Relaxed structures: Fm-3m Pt(100) on P4/nmm PrSF(001)

2 cells of Pt(100) on 1 of PrSF(001), with [010] along [100]; the film is strained by +0.9% and +0.9% in the plane and −1.5% along its normal. The learned potential PET-MAD placed the film on the substrate, for up to three pairs of terminations. DFT then relaxed up to 6 Å on each side of the interface, with the rest of the substrate held and the rest of the film rigid, and the same atoms of each slab alone.

The interface (6 F, 6 Pr, 12 Pt and 6 S atoms), relaxed in r2SCAN+rVV10:
30
Lattice="3.9719 0 0 0 3.9719 0 0 0 44.8" pbc="T T F"
S 1.99 0 7.095
Pr 0.005 1.98 8.025
F 1.989 1.982 9.668
F 0.006 3.968 9.669
Pr 1.987 3.97 11.295
S 0 1.986 12.164
S 1.986 0 14.237
Pr 0 1.986 15.083
F 0 0 16.665
F 1.986 1.986 16.665
Pr 1.986 0 18.246
S 0 1.986 19.092
S 1.986 0 21.166
Pr 0 1.987 22.015
F 0 0.004 23.61
F 1.986 1.987 23.61
Pr 1.986 0.004 25.197
S 0 1.991 26.084
Pt 1.033 0.961 27.982
Pt 2.939 3.027 27.983
Pt 2.971 0.994 29.957
Pt 1.001 2.996 29.957
Pt 0.992 1.003 31.874
Pt 2.98 2.987 31.874
Pt 2.979 1.002 33.779
Pt 0.993 2.988 33.779
Pt 0.994 1.002 35.71
Pt 2.98 2.988 35.71
Pt 2.979 1.002 37.593
Pt 0.994 2.988 37.593

The slab of P4/nmm PrSF(001) alone (6 F, 6 Pr and 6 S atoms), relaxed in r2SCAN+rVV10:
18
Lattice="3.9719 0 0 0 3.9719 0 0 0 33.6" pbc="T T F"
S 1.99 0 7.232
Pr 0.005 1.98 8.162
F 1.989 1.982 9.805
F 0.006 3.968 9.806
Pr 1.987 3.97 11.432
S 0 1.986 12.301
S 1.986 0 14.374
Pr 0 1.986 15.22
F 0 0 16.802
F 1.986 1.986 16.802
Pr 1.986 0 18.383
S 0 1.986 19.229
S 1.986 0 21.302
Pr 0 1.986 22.155
F 1.986 1.984 23.735
F 0 3.971 23.735
Pr 1.986 3.971 25.323
S 0 1.984 26.255

The strained slab of Fm-3m Pt(100) alone (12 Pt atoms), relaxed in r2SCAN+rVV10:
12
Lattice="3.9719 0 0 0 3.9719 0 0 0 23.04" pbc="T T F"
Pt 0.995 1.009 6.791
Pt 2.981 2.996 6.791
Pt 2.981 1.01 8.653
Pt 0.994 2.995 8.653
Pt 0.994 1.01 10.562
Pt 2.98 2.996 10.562
Pt 2.98 1.01 12.484
Pt 0.994 2.996 12.484
Pt 0.995 1.009 14.415
Pt 2.981 2.995 14.415
Pt 2.981 1.01 16.298
Pt 0.995 2.996 16.298
